Relaxed structures from a DFT study of these cases:
- a single Ir adatom on bare MgO(100)
- a 2-atom Ir cluster on bare MgO(100)
- a 3-atom Ir cluster on bare MgO(100)
- a 4-atom Ir cluster on bare MgO(100)
- a 5-atom Ir cluster on bare MgO(100)
- a 6-atom Ir cluster on bare MgO(100)

They can include metastable forms and reference structures, such as a clean host or a free molecule. Learned potentials proposed many of the starting structures, and made any amorphous part.

A slab (Ir2Mg48O48, net moment 4 μB), relaxed in rev-vdW-DF2 with the first 32 atoms held:
98
Lattice="11.8655 0 0 0 11.8655 0 0 0 22.7" pbc="T T F"
O 1.465 1.476 2
O 4.431 1.476 2
O 7.398 1.476 2
O 10.364 1.476 2
Mg 2.948 2.96 2.04
Mg 5.915 2.96 2.04
Mg 8.881 2.96 2.04
Mg 11.847 2.96 2.04
O 1.465 4.443 2
O 4.431 4.443 2
O 7.398 4.443 2
O 10.364 4.443 2
Mg 2.948 5.926 2.04
Mg 5.915 5.926 2.04
Mg 8.881 5.926 2.04
Mg 11.847 5.926 2.04
O 1.465 7.409 2
O 4.431 7.409 2
O 7.398 7.409 2
O 10.364 7.409 2
Mg 2.948 8.892 2.04
Mg 5.915 8.892 2.04
Mg 8.881 8.892 2.04
Mg 11.847 8.892 2.04
O 1.465 10.376 2
O 4.431 10.376 2
O 7.398 10.376 2
O 10.364 10.376 2
Mg 2.948 11.859 2.04
Mg 5.915 11.859 2.04
Mg 8.881 11.859 2.04
Mg 11.847 11.859 2.04
Mg 1.468 1.476 4.141
Mg 4.433 1.476 4.144
Mg 7.396 1.476 4.144
Mg 10.361 1.476 4.141
O 2.953 2.958 4.141
O 5.915 2.958 4.144
O 8.876 2.958 4.141
O 11.847 2.958 4.139
Mg 4.435 4.438 4.145
Mg 7.394 4.438 4.146
O 5.915 5.924 4.146
Mg 1.462 7.409 4.144
Mg 10.367 7.409 4.144
O 5.915 8.894 4.146
Mg 4.435 10.38 4.145
Mg 7.395 10.38 4.145
O 2.953 11.861 4.141
O 5.915 11.86 4.144
O 8.876 11.861 4.141
O 11.847 11.861 4.139
Mg 1.468 4.438 4.153
Mg 10.362 4.439 4.153
O 2.943 5.93 4.159
O 8.886 5.93 4.16
O 11.847 5.939 4.193
Mg 4.431 7.409 4.154
Mg 7.398 7.409 4.155
O 2.943 8.889 4.159
O 8.886 8.889 4.16
O 11.847 8.879 4.193
Mg 1.468 10.38 4.152
Mg 10.362 10.38 4.153
Mg 2.951 0.007 6.258
Mg 8.879 0.007 6.258
Mg 11.848 0.021 6.253
O 1.466 1.476 6.283
O 4.432 1.476 6.29
O 7.397 1.476 6.29
O 10.363 1.477 6.283
Mg 2.95 2.946 6.258
Mg 8.878 2.946 6.258
Mg 11.847 2.932 6.253
Mg 5.914 2.955 6.261
O 1.481 4.408 6.266
O 4.443 4.431 6.289
O 7.386 4.431 6.289
O 10.349 4.408 6.266
Mg 2.997 5.875 6.283
Mg 5.914 5.928 6.264
Mg 8.832 5.874 6.284
O 1.546 7.409 6.315
O 4.437 7.409 6.288
O 7.391 7.409 6.288
O 10.281 7.409 6.317
Mg 2.996 8.944 6.283
Mg 5.914 8.891 6.264
Mg 8.832 8.944 6.284
O 1.481 10.41 6.266
O 4.443 10.387 6.289
O 7.386 10.387 6.289
O 10.349 10.411 6.266
Mg 5.915 11.864 6.26
Mg 11.849 5.785 6.359
Mg 11.848 9.033 6.359
Ir 1.15 7.409 8.354
Ir 10.681 7.409 8.353

A slab (Ir2Mg48O48, net moment 4 μB), relaxed in PBEsol with the first 32 atoms held:
98
Lattice="11.8655 0 0 0 11.8655 0 0 0 22.7" pbc="T T F"
O 1.465 1.476 2
O 4.431 1.476 2
O 7.398 1.476 2
O 10.364 1.476 2
Mg 2.948 2.96 2.04
Mg 5.915 2.96 2.04
Mg 8.881 2.96 2.04
Mg 11.847 2.96 2.04
O 1.465 4.443 2
O 4.431 4.443 2
O 7.398 4.443 2
O 10.364 4.443 2
Mg 2.948 5.926 2.04
Mg 5.915 5.926 2.04
Mg 8.881 5.926 2.04
Mg 11.847 5.926 2.04
O 1.465 7.409 2
O 4.431 7.409 2
O 7.398 7.409 2
O 10.364 7.409 2
Mg 2.948 8.892 2.04
Mg 5.915 8.892 2.04
Mg 8.881 8.892 2.04
Mg 11.847 8.892 2.04
O 1.465 10.376 2
O 4.431 10.376 2
O 7.398 10.376 2
O 10.364 10.376 2
Mg 2.948 11.859 2.04
Mg 5.915 11.859 2.04
Mg 8.881 11.859 2.04
Mg 11.847 11.859 2.04
Mg 1.465 1.476 4.132
Mg 4.433 1.476 4.142
Mg 7.398 1.476 4.11
Mg 10.363 1.476 4.142
O 2.948 2.961 4.132
O 5.92 2.955 4.15
O 8.876 2.955 4.15
O 11.847 2.961 4.132
Mg 1.465 4.444 4.134
Mg 4.428 4.447 4.132
Mg 7.398 4.441 4.143
Mg 10.368 4.447 4.132
O 2.947 5.927 4.131
O 5.913 5.926 4.132
O 8.882 5.926 4.132
O 11.848 5.927 4.131
Mg 1.465 7.409 4.133
Mg 4.43 7.409 4.134
Mg 7.398 7.409 4.132
Mg 10.366 7.409 4.134
O 2.947 8.891 4.131
O 5.913 8.892 4.132
O 8.882 8.892 4.132
O 11.848 8.891 4.131
Mg 1.465 10.374 4.134
Mg 4.428 10.372 4.132
Mg 7.398 10.377 4.143
Mg 10.368 10.372 4.132
O 2.948 11.857 4.132
O 5.92 11.864 4.15
O 11.847 11.857 4.132
O 8.876 11.864 4.15
Mg 2.938 2.96 6.229
Mg 11.858 2.96 6.229
Mg 2.945 5.929 6.228
Mg 5.914 5.936 6.229
Mg 8.881 5.936 6.229
Mg 11.851 5.929 6.228
Mg 2.945 8.889 6.228
Mg 5.914 8.882 6.229
Mg 8.881 8.882 6.229
Mg 11.851 8.889 6.228
Mg 2.938 11.859 6.229
Mg 11.858 11.859 6.229
O 1.465 1.476 6.266
O 4.425 1.476 6.256
O 7.397 1.477 6.268
O 10.37 1.476 6.256
Mg 5.858 3.016 6.265
Mg 8.938 3.016 6.266
O 1.465 4.443 6.267
O 7.398 4.449 6.256
O 4.417 4.457 6.265
O 10.379 4.457 6.265
O 1.465 7.409 6.268
O 4.431 7.409 6.267
O 7.398 7.409 6.266
O 10.364 7.409 6.267
O 1.465 10.375 6.267
O 4.417 10.361 6.265
O 7.398 10.369 6.256
O 10.379 10.361 6.265
Mg 5.858 11.802 6.265
Mg 8.938 11.802 6.266
Ir 7.401 1.476 8.288
Ir 7.414 1.471 10.53

A slab (Ir2Mg48O48, net moment 4 μB), relaxed in rev-vdW-DF2 with the first 32 atoms held:
98
Lattice="11.8655 0 0 0 11.8655 0 0 0 22.7" pbc="T T F"
O 1.465 1.476 2
O 4.431 1.476 2
O 7.398 1.476 2
O 10.364 1.476 2
Mg 2.948 2.96 2.04
Mg 5.915 2.96 2.04
Mg 8.881 2.96 2.04
Mg 11.847 2.96 2.04
O 1.465 4.443 2
O 4.431 4.443 2
O 7.398 4.443 2
O 10.364 4.443 2
Mg 2.948 5.926 2.04
Mg 5.915 5.926 2.04
Mg 8.881 5.926 2.04
Mg 11.847 5.926 2.04
O 1.465 7.409 2
O 4.431 7.409 2
O 7.398 7.409 2
O 10.364 7.409 2
Mg 2.948 8.892 2.04
Mg 5.915 8.892 2.04
Mg 8.881 8.892 2.04
Mg 11.847 8.892 2.04
O 1.465 10.376 2
O 4.431 10.376 2
O 7.398 10.376 2
O 10.364 10.376 2
Mg 2.948 11.859 2.04
Mg 5.915 11.859 2.04
Mg 8.881 11.859 2.04
Mg 11.847 11.859 2.04
Mg 1.465 1.476 4.147
Mg 7.398 1.476 4.127
O 2.948 2.961 4.149
O 11.847 2.961 4.149
Mg 1.465 4.444 4.15
Mg 4.428 4.446 4.148
Mg 10.367 4.446 4.148
O 2.947 5.927 4.148
O 5.913 5.926 4.149
O 8.882 5.926 4.149
O 11.848 5.927 4.148
Mg 1.465 7.409 4.148
Mg 4.43 7.409 4.15
Mg 7.398 7.409 4.148
O 2.947 8.891 4.148
O 5.913 8.893 4.149
O 8.882 8.893 4.149
O 11.848 8.891 4.148
Mg 1.465 10.374 4.15
Mg 4.428 10.372 4.148
Mg 10.367 10.372 4.148
O 2.948 11.858 4.149
O 11.847 11.858 4.149
Mg 4.432 1.476 4.157
Mg 10.363 1.476 4.158
O 5.92 2.954 4.166
O 8.875 2.954 4.166
Mg 7.398 4.442 4.158
Mg 10.366 7.409 4.15
Mg 7.398 10.377 4.158
O 5.92 11.864 4.166
O 8.875 11.864 4.166
O 1.465 1.476 6.295
O 4.428 1.476 6.284
O 7.397 1.477 6.317
O 10.367 1.476 6.284
Mg 2.938 2.96 6.265
Mg 5.861 3.013 6.297
Mg 8.935 3.013 6.298
Mg 11.857 2.96 6.265
O 1.465 4.443 6.296
O 7.398 4.446 6.285
O 4.418 4.456 6.294
O 10.378 4.456 6.294
Mg 2.945 5.929 6.264
Mg 5.914 5.936 6.265
Mg 8.881 5.936 6.265
Mg 11.851 5.929 6.264
O 1.465 7.409 6.297
O 4.431 7.409 6.296
O 7.398 7.409 6.295
O 10.364 7.409 6.296
Mg 2.945 8.889 6.264
Mg 5.914 8.883 6.265
Mg 8.881 8.883 6.265
Mg 11.851 8.889 6.264
O 1.465 10.375 6.296
O 4.418 10.362 6.294
O 7.398 10.372 6.284
O 10.378 10.362 6.294
Mg 5.861 11.805 6.298
Mg 8.935 11.805 6.298
Mg 2.939 11.858 6.265
Mg 11.857 11.858 6.265
Ir 7.402 1.473 8.368
Ir 7.413 1.468 10.624

A slab (Ir3Mg48O48, net moment 1 μB), relaxed in r2SCAN+rVV10 with the first 32 atoms held:
99
Lattice="11.8655 0 0 0 11.8655 0 0 0 22.7" pbc="T T F"
O 1.465 1.476 2
O 4.431 1.476 2
O 7.398 1.476 2
O 10.364 1.476 2
Mg 2.948 2.96 2.04
Mg 5.915 2.96 2.04
Mg 8.881 2.96 2.04
Mg 11.847 2.96 2.04
O 1.465 4.443 2
O 4.431 4.443 2
O 7.398 4.443 2
O 10.364 4.443 2
Mg 2.948 5.926 2.04
Mg 5.915 5.926 2.04
Mg 8.881 5.926 2.04
Mg 11.847 5.926 2.04
O 1.465 7.409 2
O 4.431 7.409 2
O 7.398 7.409 2
O 10.364 7.409 2
Mg 2.948 8.892 2.04
Mg 5.915 8.892 2.04
Mg 8.881 8.892 2.04
Mg 11.847 8.892 2.04
O 1.465 10.376 2
O 4.431 10.376 2
O 7.398 10.376 2
O 10.364 10.376 2
Mg 2.948 11.859 2.04
Mg 5.915 11.859 2.04
Mg 8.881 11.859 2.04
Mg 11.847 11.859 2.04
Mg 1.473 1.476 4.112
Mg 4.432 1.476 4.11
Mg 7.39 1.476 4.112
Mg 10.364 1.48 4.133
O 2.95 2.954 4.107
O 5.913 2.954 4.107
O 8.889 2.968 4.131
O 11.839 2.968 4.131
Mg 1.473 4.44 4.116
Mg 4.431 4.44 4.107
Mg 7.39 4.44 4.116
Mg 10.364 4.451 4.11
O 2.952 5.922 4.103
O 5.91 5.922 4.103
O 8.886 5.914 4.139
O 11.842 5.915 4.139
Mg 1.474 7.407 4.116
Mg 4.431 7.408 4.107
Mg 7.389 7.407 4.116
Mg 10.364 7.406 4.107
O 2.951 8.895 4.104
O 5.912 8.895 4.103
O 8.891 8.902 4.149
O 11.837 8.902 4.149
Mg 1.47 10.378 4.12
Mg 4.431 10.377 4.107
Mg 7.392 10.378 4.12
Mg 10.364 10.374 4.123
O 2.949 11.863 4.107
O 5.913 11.863 4.107
O 8.889 11.856 4.132
O 11.839 11.856 4.132
O 10.364 7.373 6.132
Mg 0.027 0.035 6.22
Mg 8.836 0.035 6.22
O 1.482 1.477 6.228
O 4.431 1.475 6.222
O 7.38 1.477 6.229
O 10.364 1.5 6.237
Mg 0.027 2.928 6.216
Mg 8.835 2.929 6.215
Mg 2.963 2.959 6.192
Mg 5.9 2.959 6.193
O 1.495 4.423 6.203
O 4.431 4.44 6.218
O 7.368 4.423 6.203
Mg 2.976 5.923 6.189
Mg 5.886 5.923 6.189
O 1.522 7.403 6.192
O 4.431 7.409 6.214
O 7.34 7.403 6.192
Mg 2.977 8.894 6.189
Mg 5.886 8.895 6.189
O 1.496 10.392 6.204
O 4.432 10.377 6.217
O 7.367 10.392 6.204
Mg 2.962 11.856 6.192
Mg 5.9 11.856 6.192
O 10.364 4.377 6.335
Mg 0.108 5.918 6.268
Mg 8.755 5.918 6.268
Mg 0.116 8.878 6.269
Mg 8.746 8.877 6.269
O 10.365 10.517 6.368
Ir 10.364 7.28 8.212
Ir 10.364 9.54 8.231
Ir 10.364 4.984 8.336

A slab (Ir3Mg48O48, net moment 3 μB), relaxed in r2SCAN+rVV10 with the first 32 atoms held:
99
Lattice="11.8655 0 0 0 11.8655 0 0 0 22.7" pbc="T T F"
O 1.465 1.476 2
O 4.431 1.476 2
O 7.398 1.476 2
O 10.364 1.476 2
Mg 2.948 2.96 2.04
Mg 5.915 2.96 2.04
Mg 8.881 2.96 2.04
Mg 11.847 2.96 2.04
O 1.465 4.443 2
O 4.431 4.443 2
O 7.398 4.443 2
O 10.364 4.443 2
Mg 2.948 5.926 2.04
Mg 5.915 5.926 2.04
Mg 8.881 5.926 2.04
Mg 11.847 5.926 2.04
O 1.465 7.409 2
O 4.431 7.409 2
O 7.398 7.409 2
O 10.364 7.409 2
Mg 2.948 8.892 2.04
Mg 5.915 8.892 2.04
Mg 8.881 8.892 2.04
Mg 11.847 8.892 2.04
O 1.465 10.376 2
O 4.431 10.376 2
O 7.398 10.376 2
O 10.364 10.376 2
Mg 2.948 11.859 2.04
Mg 5.915 11.859 2.04
Mg 8.881 11.859 2.04
Mg 11.847 11.859 2.04
Mg 1.465 1.486 4.119
Mg 4.438 1.474 4.121
Mg 7.398 1.474 4.108
Mg 10.358 1.474 4.121
O 2.943 2.95 4.146
O 5.92 2.956 4.105
O 8.876 2.956 4.105
O 11.852 2.95 4.146
Mg 1.465 4.443 4.104
Mg 4.44 4.443 4.118
Mg 7.398 4.443 4.107
Mg 10.355 4.443 4.118
O 2.943 5.935 4.146
O 5.92 5.93 4.105
O 8.876 5.93 4.105
O 11.852 5.935 4.146
Mg 1.465 7.4 4.119
Mg 4.438 7.411 4.121
Mg 7.398 7.412 4.109
Mg 10.358 7.411 4.121
O 2.939 8.887 4.141
O 5.916 8.898 4.11
O 8.88 8.898 4.11
O 11.857 8.887 4.14
Mg 1.465 10.376 4.143
Mg 4.437 10.376 4.119
Mg 7.398 10.376 4.112
Mg 10.358 10.376 4.119
O 2.938 11.864 4.141
O 5.916 11.854 4.11
O 8.88 11.854 4.111
O 11.857 11.864 4.141
O 1.465 4.443 6.121
O 4.467 1.459 6.207
O 7.398 1.474 6.223
O 10.328 1.459 6.207
Mg 5.947 2.957 6.192
Mg 8.849 2.957 6.192
O 4.496 4.443 6.192
O 7.398 4.443 6.218
O 10.3 4.443 6.192
Mg 5.946 5.928 6.192
Mg 8.85 5.928 6.192
O 4.467 7.427 6.207
O 7.398 7.411 6.223
O 10.328 7.427 6.207
Mg 2.998 8.922 6.236
Mg 5.931 8.892 6.199
Mg 8.865 8.892 6.199
Mg 11.797 8.921 6.236
O 4.45 10.376 6.238
O 7.398 10.376 6.228
O 10.346 10.376 6.238
Mg 2.998 11.829 6.237
Mg 11.797 11.83 6.237
Mg 5.931 11.86 6.198
Mg 8.865 11.86 6.199
O 1.465 1.41 6.339
Mg 3.094 2.961 6.284
Mg 11.702 2.961 6.284
Mg 3.094 5.925 6.284
Mg 11.702 5.925 6.284
O 1.465 7.475 6.338
O 1.465 10.375 6.261
Ir 1.464 4.444 8.128
Ir 1.464 2.112 8.287
Ir 1.465 6.776 8.288

A slab (Ir3Mg48O48, net moment 5 μB), relaxed in r2SCAN+rVV10 with the first 32 atoms held:
99
Lattice="11.8655 0 0 0 11.8655 0 0 0 22.7" pbc="T T F"
O 1.465 1.476 2
O 4.431 1.476 2
O 7.398 1.476 2
O 10.364 1.476 2
Mg 2.948 2.96 2.04
Mg 5.915 2.96 2.04
Mg 8.881 2.96 2.04
Mg 11.847 2.96 2.04
O 1.465 4.443 2
O 4.431 4.443 2
O 7.398 4.443 2
O 10.364 4.443 2
Mg 2.948 5.926 2.04
Mg 5.915 5.926 2.04
Mg 8.881 5.926 2.04
Mg 11.847 5.926 2.04
O 1.465 7.409 2
O 4.431 7.409 2
O 7.398 7.409 2
O 10.364 7.409 2
Mg 2.948 8.892 2.04
Mg 5.915 8.892 2.04
Mg 8.881 8.892 2.04
Mg 11.847 8.892 2.04
O 1.465 10.376 2
O 4.431 10.376 2
O 7.398 10.376 2
O 10.364 10.376 2
Mg 2.948 11.859 2.04
Mg 5.915 11.859 2.04
Mg 8.881 11.859 2.04
Mg 11.847 11.859 2.04
Mg 1.463 1.476 4.116
Mg 4.429 1.476 4.114
Mg 7.4 1.476 4.114
Mg 10.366 1.476 4.117
O 2.944 2.958 4.114
O 5.915 2.959 4.112
O 8.885 2.958 4.114
O 11.847 2.958 4.115
Mg 1.461 4.438 4.116
Mg 4.428 4.439 4.124
Mg 7.401 4.439 4.124
Mg 10.368 4.438 4.116
O 2.951 5.929 4.128
O 8.877 5.929 4.128
O 11.847 5.923 4.117
Mg 1.464 7.409 4.124
Mg 4.43 7.409 4.117
Mg 7.399 7.409 4.117
Mg 10.365 7.409 4.124
O 2.951 8.89 4.128
O 8.877 8.889 4.128
O 11.847 8.895 4.116
Mg 1.461 10.381 4.116
Mg 4.428 10.38 4.124
Mg 7.401 10.38 4.124
Mg 10.368 10.381 4.116
O 2.944 11.86 4.114
O 5.915 11.859 4.113
O 8.885 11.86 4.114
O 11.847 11.861 4.115
O 5.915 5.941 4.161
O 5.915 8.878 4.161
Mg 2.946 0.006 6.201
Mg 5.915 0.018 6.199
Mg 8.883 0.006 6.202
O 1.464 1.476 6.234
O 4.431 1.476 6.229
O 7.398 1.476 6.229
O 10.364 1.476 6.234
Mg 2.946 2.947 6.202
Mg 5.915 2.936 6.199
Mg 8.883 2.947 6.202
Mg 11.847 2.955 6.203
O 1.454 4.432 6.232
O 4.418 4.416 6.214
O 7.412 4.416 6.214
O 10.375 4.431 6.232
Mg 2.893 5.877 6.222
Mg 8.936 5.877 6.222
Mg 11.847 5.928 6.205
O 1.454 7.409 6.228
O 10.375 7.409 6.229
Mg 2.892 8.941 6.222
Mg 8.937 8.941 6.222
Mg 11.847 8.891 6.205
O 1.453 10.387 6.232
O 4.417 10.402 6.215
O 7.412 10.402 6.215
O 10.376 10.387 6.231
Mg 11.847 11.864 6.202
Mg 5.915 5.802 6.281
O 4.347 7.409 6.256
O 7.482 7.409 6.257
Mg 5.915 9.017 6.284
Ir 4.661 7.409 8.307
Ir 7.167 7.409 8.308
Ir 5.913 7.38 10.292

A slab (Ir3Mg48O48, net moment 3 μB), relaxed in PBEsol with the first 32 atoms held:
99
Lattice="11.8655 0 0 0 11.8655 0 0 0 22.7" pbc="T T F"
O 1.465 1.476 2
O 4.431 1.476 2
O 7.398 1.476 2
O 10.364 1.476 2
Mg 2.948 2.96 2.04
Mg 5.915 2.96 2.04
Mg 8.881 2.96 2.04
Mg 11.847 2.96 2.04
O 1.465 4.443 2
O 4.431 4.443 2
O 7.398 4.443 2
O 10.364 4.443 2
Mg 2.948 5.926 2.04
Mg 5.915 5.926 2.04
Mg 8.881 5.926 2.04
Mg 11.847 5.926 2.04
O 1.465 7.409 2
O 4.431 7.409 2
O 7.398 7.409 2
O 10.364 7.409 2
Mg 2.948 8.892 2.04
Mg 5.915 8.892 2.04
Mg 8.881 8.892 2.04
Mg 11.847 8.892 2.04
O 1.465 10.376 2
O 4.431 10.376 2
O 7.398 10.376 2
O 10.364 10.376 2
Mg 2.948 11.859 2.04
Mg 5.915 11.859 2.04
Mg 8.881 11.859 2.04
Mg 11.847 11.859 2.04
Mg 1.465 1.486 4.128
Mg 4.437 1.474 4.136
Mg 7.398 1.473 4.121
Mg 10.358 1.474 4.136
O 5.92 2.956 4.117
O 8.876 2.956 4.117
Mg 1.465 4.443 4.119
Mg 4.439 4.443 4.133
Mg 7.398 4.443 4.12
Mg 10.357 4.443 4.133
O 5.92 5.93 4.117
O 8.876 5.93 4.117
Mg 1.465 7.399 4.128
Mg 4.437 7.411 4.136
Mg 7.398 7.412 4.121
Mg 10.358 7.411 4.136
O 5.915 8.898 4.123
O 8.88 8.898 4.123
Mg 4.436 10.376 4.134
Mg 7.398 10.376 4.125
Mg 10.359 10.376 4.134
O 5.915 11.853 4.123
O 8.88 11.853 4.123
O 2.938 0 4.157
O 11.858 0 4.157
O 2.942 2.95 4.161
O 11.853 2.95 4.161
O 2.942 5.936 4.162
O 11.853 5.936 4.161
O 2.938 8.886 4.156
O 11.858 8.886 4.156
Mg 1.465 10.376 4.161
O 1.465 4.443 6.147
O 4.471 1.458 6.236
O 10.324 1.458 6.236
Mg 5.949 2.957 6.215
Mg 8.847 2.957 6.215
O 4.502 4.443 6.221
O 7.398 4.443 6.247
O 10.294 4.443 6.221
Mg 5.949 5.929 6.215
Mg 8.847 5.929 6.215
O 4.471 7.428 6.236
O 10.324 7.428 6.236
Mg 5.932 8.892 6.222
Mg 8.863 8.892 6.223
Mg 5.932 11.859 6.222
Mg 8.863 11.859 6.223
O 7.398 1.474 6.252
Mg 3.099 2.963 6.321
Mg 11.696 2.963 6.322
Mg 3.099 5.923 6.321
Mg 11.697 5.923 6.321
O 7.398 7.412 6.252
Mg 3.002 8.923 6.269
Mg 11.794 8.923 6.269
O 1.465 10.375 6.289
O 4.452 10.376 6.269
O 7.398 10.376 6.257
O 10.343 10.376 6.27
Mg 3.002 11.829 6.269
Mg 11.794 11.829 6.269
O 1.465 1.401 6.385
O 1.465 7.484 6.383
Ir 1.465 4.443 8.15
Ir 1.465 2.113 8.305
Ir 1.465 6.774 8.304

A slab (Ir3Mg48O48, net moment 3 μB), relaxed in rev-vdW-DF2 with the first 32 atoms held:
99
Lattice="11.8655 0 0 0 11.8655 0 0 0 22.7" pbc="T T F"
O 1.465 1.476 2
O 4.431 1.476 2
O 7.398 1.476 2
O 10.364 1.476 2
Mg 2.948 2.96 2.04
Mg 5.915 2.96 2.04
Mg 8.881 2.96 2.04
Mg 11.847 2.96 2.04
O 1.465 4.443 2
O 4.431 4.443 2
O 7.398 4.443 2
O 10.364 4.443 2
Mg 2.948 5.926 2.04
Mg 5.915 5.926 2.04
Mg 8.881 5.926 2.04
Mg 11.847 5.926 2.04
O 1.465 7.409 2
O 4.431 7.409 2
O 7.398 7.409 2
O 10.364 7.409 2
Mg 2.948 8.892 2.04
Mg 5.915 8.892 2.04
Mg 8.881 8.892 2.04
Mg 11.847 8.892 2.04
O 1.465 10.376 2
O 4.431 10.376 2
O 7.398 10.376 2
O 10.364 10.376 2
Mg 2.948 11.859 2.04
Mg 5.915 11.859 2.04
Mg 8.881 11.859 2.04
Mg 11.847 11.859 2.04
Mg 1.465 1.486 4.14
Mg 7.398 1.473 4.137
O 5.919 2.956 4.134
O 8.876 2.956 4.134
Mg 1.465 4.443 4.138
Mg 4.438 4.443 4.15
Mg 7.398 4.443 4.136
Mg 10.358 4.443 4.15
O 5.919 5.929 4.134
O 8.876 5.929 4.134
Mg 1.465 7.399 4.14
Mg 7.398 7.412 4.138
O 5.915 8.898 4.14
O 8.88 8.898 4.14
Mg 7.398 10.376 4.141
O 5.915 11.853 4.14
O 8.88 11.853 4.14
O 2.937 0 4.173
O 11.858 0 4.173
Mg 4.437 1.475 4.152
Mg 10.359 1.475 4.153
O 2.941 2.951 4.176
O 11.854 2.951 4.176
O 2.941 5.935 4.176
O 11.854 5.935 4.176
Mg 4.437 7.411 4.153
Mg 10.359 7.411 4.153
O 2.937 8.886 4.173
O 11.858 8.886 4.173
Mg 1.465 10.376 4.177
Mg 4.436 10.376 4.15
Mg 10.36 10.376 4.15
O 1.465 4.443 6.19
O 4.467 1.459 6.263
O 7.398 1.474 6.281
O 10.328 1.459 6.263
Mg 5.946 2.957 6.252
Mg 8.85 2.957 6.252
O 4.494 4.443 6.25
O 7.398 4.443 6.277
O 10.302 4.443 6.251
Mg 5.946 5.929 6.252
Mg 8.85 5.929 6.252
O 4.467 7.426 6.263
O 7.398 7.412 6.282
O 10.328 7.426 6.263
Mg 2.999 8.921 6.304
Mg 5.931 8.892 6.26
Mg 8.864 8.892 6.26
Mg 11.797 8.921 6.304
O 1.465 10.375 6.318
O 4.451 10.376 6.299
O 7.398 10.376 6.287
O 10.345 10.376 6.299
Mg 2.999 11.83 6.303
Mg 11.797 11.83 6.304
Mg 5.931 11.859 6.26
Mg 8.865 11.859 6.26
O 1.465 1.415 6.417
Mg 3.089 2.961 6.353
Mg 11.707 2.961 6.353
Mg 3.089 5.925 6.353
Mg 11.707 5.925 6.353
O 1.465 7.47 6.416
Ir 1.465 4.443 8.223
Ir 1.465 2.096 8.381
Ir 1.465 6.791 8.38

A slab (Ir3Mg48O48, net moment 3 μB), relaxed in PBEsol with the first 32 atoms held:
99
Lattice="11.8655 0 0 0 11.8655 0 0 0 22.7" pbc="T T F"
O 1.465 1.476 2
O 4.431 1.476 2
O 7.398 1.476 2
O 10.364 1.476 2
Mg 2.948 2.96 2.04
Mg 5.915 2.96 2.04
Mg 8.881 2.96 2.04
Mg 11.847 2.96 2.04
O 1.465 4.443 2
O 4.431 4.443 2
O 7.398 4.443 2
O 10.364 4.443 2
Mg 2.948 5.926 2.04
Mg 5.915 5.926 2.04
Mg 8.881 5.926 2.04
Mg 11.847 5.926 2.04
O 1.465 7.409 2
O 4.431 7.409 2
O 7.398 7.409 2
O 10.364 7.409 2
Mg 2.948 8.892 2.04
Mg 5.915 8.892 2.04
Mg 8.881 8.892 2.04
Mg 11.847 8.892 2.04
O 1.465 10.376 2
O 4.431 10.376 2
O 7.398 10.376 2
O 10.364 10.376 2
Mg 2.948 11.859 2.04
Mg 5.915 11.859 2.04
Mg 8.881 11.859 2.04
Mg 11.847 11.859 2.04
Mg 1.463 1.476 4.128
Mg 4.428 1.476 4.124
Mg 7.401 1.476 4.124
Mg 10.366 1.476 4.128
O 2.943 2.958 4.125
O 5.915 2.957 4.122
O 8.886 2.958 4.125
O 11.847 2.958 4.127
Mg 1.461 4.437 4.13
Mg 4.43 4.438 4.137
Mg 7.399 4.438 4.137
Mg 10.368 4.437 4.13
O 2.95 5.928 4.143
O 8.879 5.928 4.143
O 11.847 5.927 4.138
Mg 1.468 7.409 4.143
Mg 4.432 7.409 4.129
Mg 7.397 7.409 4.129
Mg 10.361 7.409 4.144
O 2.95 8.89 4.144
O 8.879 8.89 4.144
O 11.847 8.891 4.138
Mg 1.462 10.381 4.13
Mg 4.429 10.381 4.137
Mg 7.4 10.381 4.137
Mg 10.367 10.381 4.13
O 2.943 11.861 4.125
O 5.915 11.861 4.122
O 8.886 11.861 4.125
O 11.847 11.86 4.128
O 5.915 5.94 4.179
O 5.915 8.879 4.179
Mg 2.946 0.01 6.223
Mg 5.915 0.023 6.218
Mg 8.883 0.01 6.223
Mg 11.847 0 6.226
Mg 2.946 2.943 6.223
Mg 5.915 2.93 6.218
Mg 8.883 2.943 6.223
Mg 11.847 2.952 6.226
O 4.416 4.404 6.236
O 7.413 4.404 6.236
Mg 11.847 5.923 6.237
Mg 11.847 8.895 6.237
O 4.416 10.415 6.235
O 7.413 10.415 6.235
O 1.464 1.476 6.261
O 4.43 1.477 6.254
O 7.399 1.477 6.254
O 10.365 1.476 6.261
O 1.452 4.427 6.262
O 10.377 4.427 6.263
Mg 5.915 5.783 6.33
Mg 2.899 5.862 6.25
Mg 8.93 5.862 6.251
O 1.462 7.409 6.284
O 4.334 7.407 6.27
O 7.495 7.407 6.269
O 10.367 7.409 6.284
Mg 2.9 8.956 6.253
Mg 5.915 9.037 6.332
Mg 8.929 8.956 6.253
O 1.452 10.391 6.263
O 10.377 10.391 6.263
Ir 4.676 7.414 8.281
Ir 7.16 7.414 8.281
Ir 5.919 7.408 10.27
